Relaxed structures from a DFT study of an O vacancy near the interface of amorphous HfO2 on amorphous In2O3

They can include metastable forms and reference structures, such as a clean host or a free molecule. Learned potentials proposed many of the starting structures, and made any amorphous part.

A periodic cell (Hf40In52O157, charge +2), relaxed in HSE06:
249
Lattice="11 0 0 0 11 0 0 0 26.2338" pbc="T T T"
O 10.919 9.51 0.095
O 0.202 4.484 0.208
Hf 7.734 8.145 0.241
O 5.887 9.446 0.185
Hf 5.393 5.655 0.271
O 9.555 7.183 0.331
In 9.901 0.285 0.558
O 1.1 0.794 0.621
O 7.848 0.875 0.687
O 3.69 6.53 0.749
In 1.574 5.922 0.865
O 2.958 3.014 1.191
O 3.01 9.95 1.179
In 6.001 0.223 1.319
In 0.816 2.873 1.408
In 4.356 8.393 1.592
O 6.378 7.309 1.694
O 8.579 9.357 1.728
O 9.929 1.985 1.861
In 7.921 2.915 1.954
O 5.623 4.737 2.046
In 10.56 8.409 2.031
O 5.919 2.011 2.357
O 1.347 7.386 2.368
In 1.918 0.027 2.554
In 4.277 3.3 2.746
O 1.024 4.685 2.678
O 8.353 4.771 2.901
O 5.694 10.22 3.138
O 1.338 1.879 3.316
O 0.114 10.158 3.259
In 6.693 5.953 3.406
In 7.489 9.152 3.446
O 4.114 7.737 3.562
In 10.222 5.35 3.692
O 9.74 7.42 3.722
In 10.166 1.38 3.879
O 8.097 2.054 3.932
In 2.353 6.593 4.024
O 3.407 4.651 4.229
In 6.279 0.999 4.491
O 4.338 2.169 4.545
O 2.655 10.563 4.538
O 10.345 3.363 4.628
In 1.508 3.604 4.576
O 7.056 7.582 4.628
O 7.921 10.522 4.908
In 4.248 9.145 5.082
O 6.43 5.017 5.343
O 0.886 5.569 5.251
In 0.858 9.717 5.318
In 8.303 3.546 5.505
O 2.257 8.061 5.612
O 10.618 0.523 5.707
O 9.162 5.452 5.749
In 8.948 7.486 5.705
In 4.787 3.832 5.81
O 5.066 10.917 6.001
In 3.183 1.012 6.057
O 6.681 2.406 6.163
O 1.769 2.623 6.393
O 10.339 8.886 6.513
In 8.959 10.536 6.667
O 4.734 8.131 6.888
In 10.759 4.974 7.046
In 6.122 6.39 7.094
O 4.271 5.363 7.198
In 2.877 6.964 7.336
O 7.654 7.871 7.299
O 4.194 2.459 7.384
O 9.655 3.085 7.364
O 1.857 10.915 7.446
In 0.295 1.576 7.507
In 5.941 1.342 7.756
O 1.657 5.156 8.011
O 7.4 10.802 8.03
O 10.164 6.51 8.347
In 5.897 9.275 8.33
O 10.132 0.041 8.404
In 2.904 3.612 8.519
O 7.356 5.056 8.555
In 0.258 9.175 8.667
O 1.733 7.753 8.81
O 4.631 10.971 8.874
In 8.306 7.024 9.16
O 5.978 7.367 9.198
O 1.513 2.137 9.307
In 8.689 3.4 9.284
In 2.611 0.291 9.506
O 6.575 2.315 9.527
O 10.513 4.251 9.779
In 0.743 5.998 9.753
O 9.499 8.809 9.758
In 8.614 10.761 9.991
O 4.04 4.209 10.101
In 6.042 4.454 10.105
O 6.58 9.846 10.428
O 1.325 9.983 10.437
O 9.314 1.742 10.598
In 5.582 0.711 10.743
In 0.336 2.879 11.067
O 3.619 1.017 11.239
O 7.847 4.167 11.224
O 7.932 7.188 11.237
In 5.711 7.825 11.239
O 3.587 7.354 11.293
O 1.635 4.731 11.463
O 0.442 7.133 11.462
O 5.75 5.739 11.777
In 2.001 8.561 11.812
In 3.646 5.332 11.936
In 9.659 8.218 11.869
O 8.945 10.223 12.075
O 6.749 1.001 12.37
In 8.228 2.49 12.368
O 0.986 1.613 12.698
O 10.212 3.676 12.796
In 7.731 5.694 12.753
In 3.104 2.062 12.939
In 0.24 5.495 12.982
O 4.344 3.645 13.11
O 5.8 8.715 13.14
O 0.159 9.059 13.292
In 10.48 10.998 13.267
O 9.506 6.735 13.428
In 7.205 10.206 13.362
O 3.067 9.067 13.522
O 9.263 1.56 13.962
O 7.157 3.431 14.061
O 1.492 4.043 14.242
O 4.002 6.064 14.169
O 3.657 0.966 14.577
Hf 0.113 2.669 14.569
O 6.783 5.948 14.568
O 0.81 6.516 14.725
Hf 4.47 8.098 14.704
O 8.709 9.262 14.731
Hf 5.365 4.323 14.768
In 2.224 10.414 14.822
O 0.502 0.557 15.077
Hf 10.451 8.037 15.134
O 6.899 0.377 15.151
Hf 2.418 5.526 15.518
Hf 7.937 2.245 15.577
O 9.656 3.654 15.604
O 6.129 8.386 15.79
O 1.183 8.861 15.756
O 3.572 3.865 15.907
O 3.849 9.762 16.068
Hf 4.919 0.624 16.188
O 5.901 2.631 16.214
O 9.258 6.556 16.285
O 3.318 7.218 16.305
Hf 7.154 6.842 16.403
Hf 8.099 10.114 16.517
O 9.14 0.876 16.563
O 0.885 2.451 16.57
O 5.691 5.374 16.665
O 10.061 9.446 16.937
Hf 9.398 4.752 17.269
Hf 0.092 0.757 17.367
O 8.026 3.263 17.432
O 1.74 5.078 17.366
Hf 2.279 8.542 17.406
O 6.24 10.704 17.459
O 3.665 1.183 17.61
Hf 2.566 3.136 17.616
O 7.814 8.387 17.743
O 1.547 10.431 17.879
Hf 6.232 4.017 17.964
O 7.641 5.635 18.223
O 0.661 7.514 18.16
O 4.401 3.452 18.532
O 10.609 4.457 18.774
Hf 9.915 8.624 18.812
O 8.463 10.388 18.817
O 1.511 1.686 18.926
O 10.105 1.534 19.015
Hf 6.563 9.675 19.118
O 3.19 9.049 19.229
Hf 2.929 0.162 19.357
Hf 1.212 5.837 19.364
O 5.838 7.846 19.443
O 2.136 3.902 19.616
O 3.143 6.3 19.579
O 9.058 7.188 19.905
O 4.981 10.759 19.882
Hf 0.253 2.928 20.092
O 6.139 4.481 20.062
Hf 7.15 6.401 20.218
O 10.499 9.88 20.255
Hf 8.958 0.592 20.41
Hf 4.098 3.662 20.493
O 7.226 1.789 20.588
Hf 4.028 7.664 20.559
O 0.514 7.416 20.689
O 3.668 1.697 20.79
O 7.185 10.236 21.066
O 0.304 4.922 21.172
O 1.94 10.734 21.214
O 9.616 2.464 21.299
O 8.435 5.14 21.3
Hf 5.636 0.78 21.505
O 5.487 6.643 21.59
Hf 7.45 3.489 21.803
Hf 9.904 6.539 21.846
Hf 0.849 9.089 21.752
O 3.226 4.742 21.935
O 1.113 2.457 21.971
O 7.834 7.589 22.01
O 5.396 2.863 22.11
O 2.792 8.041 22.112
O 9.346 0.107 22.357
O 10.024 8.522 22.672
O 4.295 10.923 22.725
Hf 2.51 1.06 22.769
Hf 8.062 9.555 22.879
Hf 1.337 4.464 22.978
Hf 10.283 1.772 23.217
O 6.492 4.776 23.21
O 0.624 6.452 23.261
Hf 6.576 6.783 23.425
O 8.239 2.732 23.451
O 6.806 0.301 23.556
Hf 4.458 4.465 23.563
O 6.18 8.814 23.625
O 3.072 2.829 23.749
O 0.875 0.588 23.827
O 10.757 3.646 23.912
O 9.18 6.282 23.938
O 1.151 9.022 23.873
Hf 2.624 7.301 24.072
O 4.653 6.451 24.185
O 2.565 5.239 24.401
Hf 5.052 10.262 24.527
Hf 10.473 7.868 24.718
O 8.593 8.998 24.825
O 3.187 0.449 24.856
O 9.425 1.111 24.957
Hf 7.509 1.742 25.037
O 3.51 8.937 24.971
In 9.488 4.689 25.274
O 4.973 3.973 25.503
O 6.905 6.558 25.5
Hf 1.808 10.141 25.544
O 5.511 1.111 25.654
In 3.704 2.274 25.699
O 1.278 7.377 25.667
O 7.975 3.523 26.118

A periodic cell (Hf40In52O157, charge +1, net moment 1 μB), relaxed in HSE06:
249
Lattice="11 0 0 0 11 0 0 0 26.2338" pbc="T T T"
O 10.912 9.496 0.028
O 6.005 9.435 0.074
Hf 7.662 8.099 0.243
O 9.543 7.14 0.316
O 0.066 4.409 0.401
Hf 5.526 5.583 0.375
O 1.134 0.75 0.602
O 3.736 6.374 0.621
In 9.703 0.129 0.663
In 1.663 5.728 0.741
O 7.682 0.825 0.764
O 2.882 3.168 1.123
In 5.705 0.081 1.396
In 0.761 2.731 1.353
In 3.69 8.296 1.427
O 3.556 10.364 1.425
O 6.533 7.079 1.609
O 8.658 9.335 1.69
O 9.876 1.856 1.895
In 10.679 8.332 1.913
In 7.806 2.842 1.973
O 5.644 4.604 2.109
O 1.692 7.621 2.054
O 5.827 1.915 2.378
In 2.003 0.109 2.576
In 4.217 3.198 2.77
O 8.334 4.746 2.81
O 1.146 5.023 2.782
O 0.194 10.147 3.121
O 1.394 1.986 3.248
In 6.677 5.923 3.416
O 4.171 7.623 3.378
O 5.763 10.22 3.362
In 7.6 9.258 3.45
In 10.165 5.302 3.561
O 10.153 7.399 3.734
In 10.129 1.415 3.934
In 2.343 6.538 3.863
O 8.068 2.151 3.991
O 3.478 4.566 4.222
O 7.321 7.565 4.464
In 6.297 0.985 4.577
O 4.371 2.065 4.635
O 10.438 3.41 4.574
In 1.569 3.627 4.645
O 2.671 10.59 4.564
In 4.256 9.098 4.872
O 8.056 10.628 4.902
In 0.806 9.633 5.136
O 6.451 5.021 5.378
O 2.233 8.069 5.363
In 8.279 3.592 5.57
O 9.281 5.438 5.628
O 1.239 5.568 5.552
O 10.694 0.509 5.688
In 9.058 7.463 5.693
In 4.807 3.774 5.843
In 3.213 0.917 6.171
O 6.69 2.396 6.242
O 5.101 10.753 6.173
O 1.809 2.556 6.403
O 10.368 8.909 6.493
O 4.667 7.977 6.639
In 8.994 10.537 6.715
In 2.645 6.756 7.04
In 10.782 4.945 7.051
In 6.051 6.382 7.141
O 4.216 5.268 7.232
O 7.635 7.864 7.169
O 9.642 3.12 7.377
In 0.34 1.586 7.538
O 4.212 2.397 7.462
O 1.884 10.918 7.616
In 5.996 1.386 7.891
In 5.707 9.365 7.926
O 1.608 5.052 8.137
O 7.396 10.767 8.088
O 10.091 6.475 8.287
O 10.133 0.112 8.413
In 2.971 3.624 8.584
O 7.3 5.149 8.592
O 1.689 7.709 8.599
In 0.387 9.293 8.63
O 4.697 10.982 9.008
In 8.283 7.179 9.088
O 5.975 7.666 9.11
In 8.7 3.483 9.332
O 1.52 2.175 9.365
In 2.663 0.358 9.618
O 6.625 2.386 9.612
In 0.703 6.075 9.718
O 9.572 8.869 9.704
O 10.475 4.338 9.902
In 8.617 10.801 10.013
O 4.071 4.213 10.183
In 6.058 4.496 10.17
O 1.378 9.986 10.46
O 9.324 1.809 10.626
O 6.674 10.003 10.83
In 5.596 0.811 10.872
In 0.354 2.906 11.085
O 7.938 7.303 11.178
In 5.689 7.995 11.171
O 3.626 1.127 11.336
O 7.848 4.262 11.299
O 3.586 7.428 11.271
O 0.462 7.164 11.447
O 1.661 4.756 11.518
O 5.747 5.893 11.728
In 9.694 8.271 11.819
In 2.007 8.591 11.862
In 3.663 5.415 11.95
O 9.037 10.282 12.073
In 8.281 2.585 12.422
O 6.754 1.173 12.498
O 0.976 1.616 12.729
In 7.683 5.864 12.726
O 10.24 3.691 12.852
In 3.063 2.201 13.03
In 0.237 5.516 12.954
O 4.415 3.706 13.119
O 5.819 8.689 13.186
In 7.197 10.247 13.223
In 10.513 0.019 13.295
O 0.194 9.066 13.298
O 9.511 6.787 13.395
O 3.099 9.084 13.553
O 9.282 1.576 14.003
O 7.187 3.469 14.158
O 1.574 3.973 14.24
O 3.985 6.09 14.167
O 3.644 1.006 14.607
Hf 0.124 2.671 14.594
O 6.742 6.001 14.563
O 0.788 6.466 14.733
Hf 4.507 8.104 14.709
O 8.712 9.263 14.69
Hf 5.398 4.329 14.787
In 2.239 10.429 14.837
O 6.894 0.354 15.146
O 0.509 0.557 15.119
Hf 10.439 8.039 15.112
Hf 2.429 5.518 15.515
Hf 7.937 2.211 15.598
O 9.677 3.642 15.644
O 1.187 8.847 15.738
O 6.15 8.404 15.843
O 3.592 3.869 15.933
O 3.854 9.761 16.081
Hf 4.927 0.622 16.188
O 5.898 2.604 16.254
O 9.235 6.538 16.276
O 3.326 7.201 16.324
Hf 7.15 6.833 16.421
Hf 8.076 10.074 16.474
O 9.133 0.832 16.583
O 0.886 2.449 16.602
O 5.705 5.356 16.684
O 10.038 9.387 16.904
Hf 9.391 4.741 17.279
Hf 0.081 0.759 17.379
O 1.741 5.064 17.368
Hf 2.263 8.526 17.39
O 8.031 3.241 17.455
O 6.245 10.705 17.468
O 3.657 1.167 17.623
Hf 2.57 3.128 17.626
O 7.822 8.37 17.763
O 1.521 10.42 17.879
Hf 6.232 3.984 17.977
O 0.649 7.492 18.143
O 7.634 5.616 18.238
O 4.399 3.424 18.559
O 10.606 4.44 18.781
Hf 9.886 8.603 18.79
O 8.468 10.369 18.83
O 1.499 1.672 18.948
O 10.087 1.528 19.042
Hf 6.561 9.671 19.115
O 3.17 9.047 19.217
Hf 2.916 0.152 19.347
Hf 1.208 5.815 19.349
O 5.83 7.846 19.428
O 2.13 3.887 19.628
O 3.133 6.29 19.578
O 9.049 7.168 19.911
O 4.972 10.754 19.892
Hf 0.237 2.914 20.112
O 6.136 4.445 20.074
Hf 7.137 6.378 20.207
O 10.49 9.856 20.244
Hf 8.952 0.566 20.429
Hf 4.096 3.657 20.514
Hf 4.008 7.67 20.543
O 7.223 1.771 20.619
O 0.509 7.378 20.657
O 3.635 1.687 20.824
O 7.181 10.226 21.072
O 0.278 4.878 21.18
O 1.914 10.721 21.217
O 9.597 2.446 21.345
O 8.421 5.107 21.291
Hf 5.64 0.746 21.528
O 5.456 6.609 21.517
Hf 0.824 9.05 21.713
Hf 7.433 3.472 21.837
Hf 9.901 6.493 21.827
O 1.078 2.435 21.993
O 3.197 4.722 21.952
O 7.798 7.553 22.018
O 5.38 2.832 22.128
O 2.784 8.062 22.108
O 9.339 0.077 22.385
O 10.001 8.47 22.63
Hf 2.537 1.067 22.715
O 4.282 10.881 22.718
Hf 8.044 9.518 22.888
Hf 1.327 4.426 22.989
O 6.448 4.785 23.185
O 0.682 6.435 23.182
Hf 10.212 1.768 23.265
Hf 6.451 6.809 23.368
O 8.216 2.705 23.506
O 6.778 0.28 23.588
Hf 4.431 4.46 23.592
O 6.101 8.83 23.559
O 3.038 2.828 23.746
O 0.86 0.57 23.829
O 1.096 8.985 23.838
O 9.267 6.197 23.93
O 10.775 3.606 24.001
O 4.527 6.492 24.015
Hf 2.557 7.28 24.069
O 2.514 5.196 24.469
Hf 5.019 10.245 24.575
Hf 10.428 7.802 24.703
O 3.181 0.465 24.788
O 8.575 8.93 24.788
O 9.384 1.055 25.034
Hf 7.449 1.683 25.106
O 3.339 8.942 25.193
In 9.441 4.654 25.328
Hf 1.614 10.319 25.327
O 6.861 6.547 25.392
O 5.003 3.962 25.492
O 1.171 7.199 25.627
O 5.45 1.086 25.664
In 3.692 2.283 25.707
O 7.902 3.499 26.146

A periodic cell (Hf80In104O315, charge +2), relaxed in HSE06:
499
Lattice="11 11 0 -11 11 0 0 0 26.2338" pbc="T T T"
O -0.158 9.4 0.021
O -5.042 9.36 0.11
O -1.455 6.999 0.218
Hf -3.325 8.041 0.236
Hf 7.67 8.144 0.249
O 0.246 4.446 0.308
O 5.819 9.475 0.279
Hf -5.444 16.483 0.344
Hf -5.554 5.616 0.422
O -1.512 18.22 0.397
O -0.18 15.38 0.502
In 1.719 16.431 0.492
In 1.747 5.825 0.594
O 3.826 6.364 0.649
In -1.26 11.076 0.629
O -9.906 11.739 0.625
O 1.022 11.672 0.562
O 3.69 17.485 0.642
In 9.774 11.253 0.654
O -3.31 11.725 0.728
O 7.734 11.87 0.742
O 2.585 14.533 0.929
O 2.796 9.634 1.143
O 2.979 3.064 1.183
In 0.666 13.635 1.214
In -7.297 8.443 1.328
O -7.348 10.538 1.416
In -5.253 11.074 1.414
In 5.743 11.345 1.401
In 0.863 2.85 1.492
In 4.32 8.271 1.451
O -4.41 7.027 1.642
O 6.392 7.176 1.624
O 3.797 12.256 1.609
O -2.332 9.227 1.706
O 8.611 9.386 1.699
O -1.045 1.984 1.884
O -1.189 12.815 1.879
In -0.355 19.441 1.911
In -0.298 8.303 1.951
In -3.145 13.842 2.008
In 7.977 13.861 2.027
O 1.465 7.226 2.147
O -5.346 15.585 2.12
O 5.565 15.607 2.124
O 1.729 19.541 2.234
In -9.059 10.926 2.548
In 2.127 11.13 2.463
O -5.054 12.892 2.463
O 6.147 13.02 2.618
O 1.133 16.525 2.605
In 4.23 14.033 2.702
O 1.102 4.68 2.846
In -6.722 14.135 2.804
O -2.713 15.784 2.823
O -2.606 4.721 2.917
O 0.23 10.133 3.075
O 1.345 13.014 3.171
O 1.443 1.869 3.317
O -6.887 7.697 3.326
O 5.641 10.209 3.25
O -0.032 21.37 3.259
In -4.314 5.852 3.43
O 4.219 7.569 3.437
In -3.418 9.169 3.443
In 7.498 9.291 3.407
O -5.221 10.198 3.383
In -0.842 16.389 3.402
In -4.4 16.945 3.424
In -0.755 5.286 3.656
O -0.798 18.475 3.728
In 2.384 6.459 3.837
O -0.921 7.39 3.787
In 2.205 17.854 3.751
In -0.717 1.401 3.94
In -0.738 12.492 3.896
O -2.827 13.159 4.05
O 8.268 13.041 4.098
O 3.502 15.424 4.122
O 3.526 4.545 4.229
O 7.333 7.572 4.404
O -0.475 14.545 4.425
O -3.744 7.514 4.508
O 2.658 10.593 4.511
O -8.34 10.607 4.587
In -4.636 11.97 4.58
In 6.354 11.996 4.587
In 1.616 14.693 4.569
O -0.507 3.391 4.746
In 1.619 3.567 4.669
O -6.589 13.05 4.662
O 4.413 12.977 4.661
In -6.736 9.13 4.846
In 4.198 9.088 4.896
O -2.979 10.552 4.907
In 0.793 9.618 5.046
O 7.87 10.5 5.01
In 0.776 20.715 5.191
O 2.227 8.061 5.32
O -4.547 4.975 5.393
O -4.546 16.036 5.391
O 2.197 19.158 5.406
O 1.271 5.567 5.536
In -2.71 14.649 5.542
O 1.323 16.63 5.499
In -2.654 3.529 5.592
O -1.697 16.48 5.56
In -1.968 18.5 5.646
O -1.733 5.427 5.677
In -1.961 7.457 5.705
O -0.301 11.535 5.653
O -0.337 0.536 5.799
In 4.787 14.749 5.777
In -6.16 14.757 5.864
In 3.203 11.916 6.127
O 5.048 10.683 6.196
O -5.886 10.752 6.183
In -7.773 11.909 6.182
O -4.28 13.408 6.241
O 6.72 13.369 6.259
O 1.797 13.571 6.327
O 1.844 2.557 6.466
O -0.62 8.926 6.462
O -0.677 19.925 6.5
O -6.329 7.968 6.6
O 4.625 7.939 6.655
In -1.98 10.565 6.676
In 8.966 10.569 6.735
In -0.182 16.001 6.95
In -0.205 4.922 7.038
In 2.636 6.752 7.011
In 2.653 17.759 6.988
In -4.949 6.36 7.106
O 4.209 5.244 7.236
In 6.029 6.38 7.169
O 7.618 7.829 7.15
O -3.375 7.858 7.177
O 4.208 16.255 7.184
O -1.328 14.175 7.326
O -1.346 3.111 7.447
O 4.199 13.397 7.441
In 0.361 12.613 7.502
O -6.762 13.385 7.473
In 0.337 1.588 7.585
O -9.116 10.911 7.626
O 1.892 10.944 7.604
In -5.275 9.35 7.899
In 5.676 9.377 7.909
In -4.983 12.37 7.877
In 5.981 12.406 7.908
O 1.603 5.046 8.133
O -3.584 10.763 8.059
O 7.375 10.776 8.11
O 1.596 16.048 8.1
O -0.909 6.462 8.273
O -0.919 17.447 8.267
O -0.854 11.143 8.378
O 10.124 11.103 8.455
In 2.972 3.617 8.569
O -3.699 5.155 8.597
O 1.681 7.711 8.565
In 0.405 9.316 8.592
In 2.986 14.652 8.553
O -3.712 16.143 8.599
O 1.674 18.699 8.557
In 0.378 20.287 8.635
O -6.294 10.968 8.994
O 4.696 11.001 9.027
In -2.711 7.174 9.078
O -5.046 7.659 9.092
O 5.972 7.692 9.103
In -2.715 18.179 9.07
O 1.522 13.202 9.336
In -2.279 14.516 9.308
O 1.528 2.171 9.384
In -2.295 3.503 9.363
In -8.327 11.343 9.619
In 2.665 11.392 9.611
O -4.365 13.376 9.598
O 6.61 13.399 9.628
In 0.698 6.087 9.703
O -1.409 8.88 9.673
In 0.697 17.069 9.686
O -1.438 19.855 9.701
O -0.521 4.358 9.942
O -0.526 15.352 9.941
In -2.364 10.809 9.988
In 8.608 10.804 10.028
O 4.065 4.204 10.176
O 4.068 15.255 10.155
In -4.945 15.467 10.182
In 6.057 15.508 10.173
O 1.402 9.987 10.423
O -9.614 9.973 10.453
O -1.68 1.82 10.639
O -1.676 12.824 10.592
O -4.308 10.001 10.792
O 6.667 10.016 10.851
In -5.39 11.797 10.853
In 5.583 11.826 10.897
In 0.365 2.917 11.104
In -5.314 8.009 11.149
In 0.359 13.897 11.084
O -3.051 7.314 11.159
In 5.692 7.995 11.17
O -3.066 18.296 11.165
O -3.157 4.273 11.31
O -7.418 7.44 11.263
O 3.587 7.43 11.265
O -7.359 12.109 11.329
O 3.612 12.175 11.337
O -3.152 15.258 11.295
O 0.468 7.17 11.434
O 0.461 18.158 11.423
O 1.668 4.761 11.531
O 1.674 15.748 11.518
O -5.25 5.915 11.719
O 5.745 5.888 11.72
In -1.296 8.285 11.797
In 2.01 8.603 11.85
In -1.308 19.264 11.813
In 3.666 16.43 11.949
In 2.001 19.588 11.874
In 3.663 5.416 11.954
O -1.954 10.295 12.046
O 9.043 10.275 12.074
In -2.713 13.583 12.415
In 8.286 13.597 12.437
O -4.238 12.168 12.48
O 6.763 12.179 12.506
O 0.987 1.619 12.734
In -3.323 5.89 12.724
O 0.962 12.609 12.724
In -3.319 16.863 12.72
O -0.759 3.697 12.863
O -0.759 14.692 12.855
In 0.24 16.515 12.932
In 0.236 5.525 12.955
In -7.922 13.182 13.025
In 3.04 13.247 13.049
O -6.586 14.701 13.118
O 4.435 14.721 13.107
O -5.178 8.702 13.161
O 5.827 8.681 13.187
In 7.197 10.248 13.226
In -3.791 10.251 13.219
O 0.204 9.066 13.276
In -0.518 10.998 13.341
In 10.509 11.009 13.313
O 0.202 20.057 13.292
O -1.492 6.803 13.383
O -1.488 17.786 13.385
O 3.107 9.099 13.538
O -7.895 9.083 13.558
O -1.723 12.58 14.004
O 9.289 12.577 14.008
O 3.99 6.091 14.168
O -3.817 14.45 14.156
O 7.195 14.473 14.17
O 1.603 14.947 14.224
O 3.976 17.101 14.159
O 1.564 3.987 14.251
Hf 0.129 2.672 14.602
O -4.277 6.01 14.558
O -7.351 11.997 14.608
O 3.65 12.027 14.602
Hf 0.125 13.676 14.591
O -4.242 16.986 14.566
O 0.786 6.477 14.736
Hf -6.478 8.108 14.704
Hf 4.501 8.109 14.71
O -2.256 9.321 14.653
O 8.726 9.268 14.689
O 0.787 17.444 14.722
In 2.246 10.45 14.815
Hf -5.599 15.322 14.792
Hf 5.402 15.329 14.791
In -8.755 10.418 14.857
O 0.517 0.548 15.12
Hf -0.565 8.044 15.11
O -4.104 11.356 15.145
O 6.9 11.354 15.149
O 0.516 11.577 15.126
Hf -0.558 19.028 15.114
Hf 2.428 5.519 15.519
Hf 2.436 16.522 15.518
Hf -3.06 13.207 15.606
Hf 7.939 13.213 15.609
O -1.323 14.639 15.648
O -1.32 3.636 15.657
O 1.175 8.881 15.718
O 1.196 19.819 15.743
O -4.809 8.424 15.805
O 6.144 8.392 15.843
O 3.595 3.87 15.932
O 3.595 14.878 15.936
O -7.128 9.754 16.084
O 3.851 9.774 16.069
Hf -6.066 11.623 16.193
Hf 4.924 11.631 16.194
O -1.789 6.526 16.262
O 3.31 7.216 16.315
O -5.098 13.605 16.26
O 5.9 13.607 16.261
O -1.752 17.536 16.277
O 3.345 18.201 16.328
Hf -3.855 6.832 16.433
Hf -3.846 17.829 16.424
Hf -2.929 10.062 16.474
Hf 8.086 10.08 16.476
O 0.894 2.442 16.603
O -1.858 11.816 16.588
O 9.141 11.835 16.584
O 0.89 13.478 16.604
O -5.292 5.356 16.688
O -5.29 16.354 16.687
O -1 9.306 16.892
O -0.947 20.394 16.903
Hf -1.615 4.741 17.287
Hf -1.602 15.737 17.29
Hf 0.088 0.753 17.384
O 1.745 5.062 17.37
Hf 2.245 8.549 17.373
Hf 0.092 11.802 17.396
O 1.75 16.083 17.381
Hf 2.271 19.515 17.405
O -2.971 3.241 17.467
O -4.748 10.71 17.471
O 6.246 10.708 17.469
O -2.964 14.237 17.464
Hf 2.573 3.128 17.628
O -7.341 12.168 17.622
O 3.659 12.177 17.629
Hf 2.573 14.147 17.648
O -3.218 8.364 17.775
O 7.838 8.371 17.752
O -9.46 10.417 17.864
O 1.491 10.431 17.894
Hf -4.761 14.987 17.987
Hf 6.229 14.987 17.992
O 0.657 7.492 18.139
O -3.354 16.613 18.239
O 0.654 18.5 18.175
O -3.372 5.617 18.251
O -6.597 14.425 18.561
O 4.392 14.453 18.574
O -0.393 4.455 18.787
Hf -1.107 8.606 18.815
O -2.525 10.359 18.834
O 8.475 10.371 18.821
O -0.39 15.442 18.797
Hf -1.119 19.606 18.79
O 1.502 12.692 18.948
O -0.906 1.526 19.039
O 1.5 1.669 18.951
Hf -4.439 9.669 19.12
Hf 6.567 9.666 19.112
O -0.915 12.54 19.057
O -7.836 9.044 19.235
O 3.174 9.046 19.179
Hf -8.085 11.151 19.349
Hf 1.212 5.825 19.359
O 5.855 7.825 19.385
Hf 2.922 11.158 19.367
Hf 1.2 16.821 19.378
O -5.194 7.858 19.458
O 2.129 3.886 19.631
O 3.152 6.263 19.575
O 3.121 17.294 19.626
O 2.127 14.901 19.653
O -1.977 7.194 19.922
O 4.967 10.699 19.919
O -6.033 10.77 19.882
O -1.931 18.159 19.917
Hf 0.236 2.921 20.112
Hf 0.241 13.915 20.14
O 6.134 15.442 20.089
O -4.867 15.457 20.08
Hf -3.879 6.389 20.222
Hf -3.85 17.376 20.221
O -0.507 20.842 20.25
O -0.513 9.881 20.259
Hf -2.047 11.562 20.444
Hf 8.945 11.574 20.426
Hf 4.034 7.673 20.489
Hf -6.912 14.673 20.513
Hf 4.089 14.655 20.545
O 0.487 7.392 20.649
Hf -7.007 7.679 20.586
O -3.776 12.776 20.638
O 7.209 12.769 20.609
O 0.524 18.374 20.712
O -7.37 12.695 20.829
O 3.677 12.684 20.784
O -3.837 10.227 21.074
O 7.197 10.21 21.061
O 0.285 4.888 21.19
O -9.085 10.715 21.223
O 1.931 10.734 21.21
O 0.268 15.88 21.21
O -1.414 2.461 21.321
O -2.594 5.119 21.293
O -2.572 16.102 21.311
O -1.391 13.429 21.373
O -5.564 6.594 21.529
O 5.481 6.649 21.521
Hf -5.373 11.75 21.522
Hf 5.629 11.751 21.535
Hf 0.838 9.076 21.716
Hf 0.814 20.056 21.746
Hf -1.11 6.497 21.839
Hf 7.414 14.479 21.823
Hf -3.555 14.465 21.862
Hf -1.104 17.503 21.858
O 1.066 2.439 21.997
O 3.192 4.729 21.967
O -3.234 7.553 22.032
O 2.786 8.056 22.019
O 1.115 13.451 22.001
O 3.192 15.684 22.027
O -3.182 18.55 22.023
O -5.628 13.842 22.136
O 5.372 13.824 22.152
O 2.778 19.062 22.167
O -1.706 11.073 22.404
O 9.358 11.085 22.368
O -1.001 8.486 22.63
O -6.714 10.879 22.721
O 4.269 10.921 22.749
Hf -8.468 12.069 22.711
O -0.999 19.471 22.676
Hf 2.48 12.03 22.826
Hf -2.979 9.501 22.897
Hf 8.047 9.541 22.888
Hf 1.314 4.432 23.018
Hf 1.318 15.407 23.004
Hf -0.795 1.803 23.25
O -4.577 4.758 23.216
O 0.674 6.444 23.209
O -4.541 15.779 23.202
O 0.663 17.421 23.244
Hf -0.76 12.717 23.295
Hf -4.589 6.783 23.382
Hf 6.483 6.804 23.39
O 6.802 11.278 23.532
O 8.214 13.703 23.466
O -4.931 8.813 23.577
O 6.154 8.819 23.63
O -4.233 11.264 23.609
O -2.791 13.748 23.558
Hf -6.561 15.435 23.582
Hf 4.427 15.375 23.672
O 1.151 9.015 23.795
O -10.151 11.56 23.812
O 0.82 11.562 23.811
O -7.992 13.829 23.763
O 3.042 13.77 23.838
O -1.736 6.222 23.891
O 1.083 19.95 23.89
O -0.255 3.639 23.992
O 4.564 6.443 23.994
Hf 2.621 7.3 23.965
O -0.207 14.575 24.035
O -1.766 17.19 23.974
O 4.483 17.443 24.035
Hf 2.534 18.273 24.128
O 2.511 5.223 24.499
Hf 5.031 10.286 24.544
O 2.458 16.17 24.548
Hf -5.985 10.238 24.588
Hf -0.545 7.839 24.662
O -2.436 8.92 24.791
O 8.543 8.932 24.811
O -7.834 11.448 24.766
Hf -0.585 18.787 24.761
O 3.537 8.876 24.909
O 3.134 11.374 24.903
O 9.391 12.069 24.998
O -1.622 12.083 25.056
Hf -3.567 12.653 25.12
Hf 7.475 12.756 25.095
O -7.695 8.948 25.25
Hf -9.428 10.346 25.329
In -1.654 15.547 25.266
In -1.502 4.784 25.411
O -4.194 6.53 25.404
O -4.125 17.543 25.442
O -6.023 14.909 25.48
O 1.317 7.434 25.598
Hf 1.787 9.995 25.577
O 5.512 12.131 25.58
O 4.951 14.947 25.591
O -5.556 12.063 25.68
In -7.327 13.233 25.711
O 1.137 18.169 25.741
In 3.607 13.198 25.871
O -2.997 3.522 26.162
O -3.22 14.487 26.186
O -0.153 20.532 26.229
